Relaxed structures from a DFT study of interstitial F next to interstitial F in SiO2 (P3221)

They can include metastable forms, forms that only their symmetry keeps from distorting, and reference structures, such as a clean host or a free molecule. Many lattices were held, and may come from another functional. Learned potentials proposed many of the starting structures, and made any amorphous part.

A supercell with the defect (2 F, 96 O and 48 Si atoms, charge -1, net moment 1 μB), relaxed in HSE06:
146
Lattice="-12.2981 4.2602 0 -2.4596 -12.7805 0 7.3788 4.2602 10.8321" pbc="T T T"
Si -1.254 -2.119 0.011
Si -6.058 -10.455 0.054
F -13.346 -8.147 0.561
O -12.085 -6.033 0.591
O -9.604 -1.818 0.632
O -4.668 -10.072 0.741
O -7.138 -6.04 0.689
O -2.197 -5.999 0.658
O -4.652 -1.752 0.664
O -12.106 2.332 0.655
O -7.031 2.472 0.679
O -9.605 -6.832 1.083
O -12.064 -2.603 1.099
O -7.119 -2.491 1.121
O -9.545 1.914 1.064
O -4.661 -6.737 1.164
O -2.236 -2.626 1.182
O -4.593 1.78 1.209
O -2.147 -10.514 1.47
Si -11.039 -6.571 1.76
Si -6.107 -6.53 1.83
Si -1.186 -6.531 1.794
Si -8.568 -2.268 1.779
Si -3.658 -2.269 1.823
Si -10.986 2.026 1.757
Si -3.663 -10.572 1.903
Si -6.046 1.993 1.855
O -11.319 0.584 2.42
O -1.707 0.739 2.378
O -11.46 -7.914 2.517
O -6.614 -7.908 2.489
O -1.791 -7.822 2.522
O -9.045 -3.648 2.451
O -4.243 -3.608 2.485
O -6.559 0.605 2.492
O -10.957 -5.384 2.852
O -0.991 -5.37 2.896
O -8.481 -1.13 2.917
O -3.496 -1.126 2.946
O -6.044 -5.423 3.005
O 1.356 -1.155 2.96
O -6.006 3.114 3.019
O -3.773 -9.548 3.162
Si -0.026 -4.258 3.536
Si -2.558 0.04 3.543
Si -10.019 -4.284 3.567
Si -5.143 -4.255 3.647
Si -7.545 -0.018 3.608
Si -10.005 4.239 3.611
Si -7.517 -8.537 3.668
Si -2.696 -8.471 3.686
O -0.94 -3.067 4.115
O -10.964 -3.153 4.214
O -8.493 1.127 4.223
O -6.116 -3.149 4.292
O -3.523 1.11 4.257
O 1.367 1.123 4.261
O -8.418 -7.399 4.36
O -3.577 -7.322 4.385
O -1.538 -0.564 4.642
O -9.106 -4.926 4.729
O 0.832 -4.896 4.745
O -1.695 -9.137 4.767
O -4.166 -4.822 4.796
O -6.66 -0.651 4.796
O -9.08 3.608 4.781
O -4.118 3.606 4.81
Si -1.044 -1.957 5.276
Si 1.315 -6.293 5.38
Si -6.118 -2.02 5.449
Si -8.532 2.23 5.401
Si -3.6 2.213 5.424
Si 1.306 2.266 5.392
Si -8.537 -6.235 5.47
Si -3.635 -6.169 5.495
O -9.515 -1.85 6
O -4.626 -1.781 5.999
O 0.375 -1.747 6.004
O -7.06 2.435 6.015
O 2.772 2.51 6.012
O -2.159 -5.936 6.09
O -2.157 2.459 6.089
O -7.11 -5.911 6.152
O -2.101 -2.465 6.366
O 0.295 -6.754 6.542
O 2.794 -2.531 6.586
O -4.614 1.673 6.553
O 0.332 1.778 6.582
O -7.087 6.08 6.637
O -4.636 -6.63 6.671
O -7.073 -2.505 6.651
Si -3.526 -2.274 7.074
Si -1.144 -6.495 7.209
Si -8.557 -2.26 7.245
Si 1.332 -2.263 7.196
Si -6.066 1.949 7.197
Si -1.121 2.001 7.231
Si 3.732 2.062 7.23
Si -6.083 -6.352 7.325
O -3.909 -3.732 7.645
O -1.676 -7.881 7.831
O 0.787 -3.633 7.841
O 3.193 -7.903 7.867
O -6.591 0.624 7.915
O -1.576 0.622 7.907
O 3.231 0.673 7.874
O -4.122 5.056 7.998
O -3.406 -1.165 8.232
O 3.745 -5.304 8.287
O 1.384 -1.133 8.346
O -5.949 3.153 8.258
O -1.046 -5.412 8.394
O -5.941 -5.182 8.437
O -1.074 3.14 8.368
O 3.727 3.218 8.353
Si -4.789 -4.154 8.94
Si -0.134 -4.246 9.015
Si -2.581 -0.025 8.988
Si 2.311 0.001 9.014
Si -5.081 4.26 9.021
Si -0.124 4.268 9.005
Si 2.282 -8.507 9.055
Si -7.522 -0.061 9.069
O -5.308 -2.708 9.471
O -1.073 -3.085 9.615
O -3.557 1.096 9.606
O 1.429 -7.33 9.746
O 3.837 -3.147 9.694
O 1.363 1.118 9.679
O -6.12 5.28 9.69
O -1.05 5.381 9.69
F 4.608 -7.21 10.05
O -3.824 -4.852 10.013
O 0.822 3.636 10.146
O 0.755 -4.842 10.213
O -6.631 -0.75 10.177
O -1.708 -0.627 10.206
O 3.233 -0.641 10.165
O 5.552 3.478 10.186
O -4.171 3.575 10.162
Si -6.358 -2.332 10.814
Si -1.185 -2.018 10.815
Si 3.742 -2.021 10.829
Si -3.668 2.184 10.794
Si 1.294 2.255 10.818
Si -1.075 6.56 10.789
